Relaxed structures: Fm-3m TiC(100) on Pnma PtSi(100)

7 cells of TiC(100) on 3 of PtSi(100), with [01-3] along [011]; the film is strained by +1.5% and −3.5% in the plane and +0.7% along its normal. The learned potential PET-MAD placed the film on the substrate, for up to three pairs of terminations. DFT then relaxed up to 6 Å on each side of the interface, with the rest of the substrate held and the rest of the film rigid, and the same atoms of each slab alone.

The strained slab of Fm-3m TiC(100) alone (42 C and 42 Ti atoms), relaxed in r2SCAN+rVV10:
84
Lattice="3.6061 5.9317 0 -7.2123 5.9317 0 0 0 24" pbc="T T F"
C 0.472 1.814 6.551
C -1.073 4.356 6.552
C -5.194 5.204 6.552
C 1.503 6.051 6.551
C -2.618 6.899 6.551
C -0.043 8.593 6.551
C -4.164 9.441 6.551
Ti -1.588 2.238 6.653
Ti 0.988 3.933 6.653
Ti -3.134 4.78 6.652
Ti -0.558 6.475 6.652
Ti -4.679 7.322 6.653
Ti -2.103 9.017 6.653
Ti -3.649 11.559 6.652
C -1.588 2.238 8.738
C 0.988 3.933 8.738
C -3.134 4.78 8.738
C -0.558 6.475 8.738
C -4.679 7.322 8.738
C -2.103 9.017 8.738
C -3.649 11.559 8.738
Ti 0.473 1.814 8.767
Ti -1.073 4.356 8.767
Ti -5.194 5.204 8.767
Ti 1.503 6.051 8.767
Ti -2.618 6.899 8.767
Ti -0.042 8.593 8.767
Ti -4.164 9.441 8.767
C 0.473 1.814 10.907
Ti -1.588 2.238 10.923
Ti 0.988 3.933 10.923
C -1.073 4.357 10.907
Ti -3.133 4.78 10.923
C -5.194 5.204 10.907
C 1.503 6.051 10.907
Ti -0.557 6.475 10.923
C -2.618 6.899 10.907
Ti -4.679 7.322 10.923
C -0.042 8.594 10.907
Ti -2.103 9.017 10.923
C -4.164 9.441 10.907
Ti -3.648 11.559 10.923
Ti 0.473 1.815 13.082
C -1.587 2.237 13.091
C 0.989 3.932 13.091
Ti -1.073 4.357 13.082
C -3.133 4.78 13.091
Ti -5.194 5.205 13.082
Ti 1.503 6.052 13.082
C -0.557 6.474 13.091
Ti -2.618 6.899 13.082
C -4.678 7.322 13.091
Ti -0.042 8.594 13.082
C -2.102 9.017 13.091
Ti -4.164 9.441 13.082
C -3.648 11.559 13.091
Ti -1.589 2.239 15.236
Ti 0.987 3.934 15.236
Ti -3.134 4.781 15.236
Ti -0.559 6.476 15.236
Ti -4.68 7.323 15.236
Ti -2.104 9.018 15.236
Ti -3.649 11.56 15.236
C 0.472 1.813 15.255
C -1.073 4.355 15.255
C -5.195 5.203 15.255
C 1.503 6.05 15.255
C -2.619 6.897 15.255
C -0.043 8.592 15.255
C -4.164 9.44 15.255
Ti 0.472 1.814 17.337
Ti -1.073 4.356 17.337
Ti -5.194 5.203 17.337
Ti 1.503 6.051 17.337
Ti -2.618 6.898 17.337
Ti -0.043 8.593 17.337
Ti -4.164 9.44 17.337
C -1.588 2.238 17.442
C 0.988 3.932 17.442
C -3.134 4.78 17.442
C -0.558 6.475 17.442
C -4.679 7.322 17.442
C -2.103 9.017 17.442
C -3.649 11.559 17.442
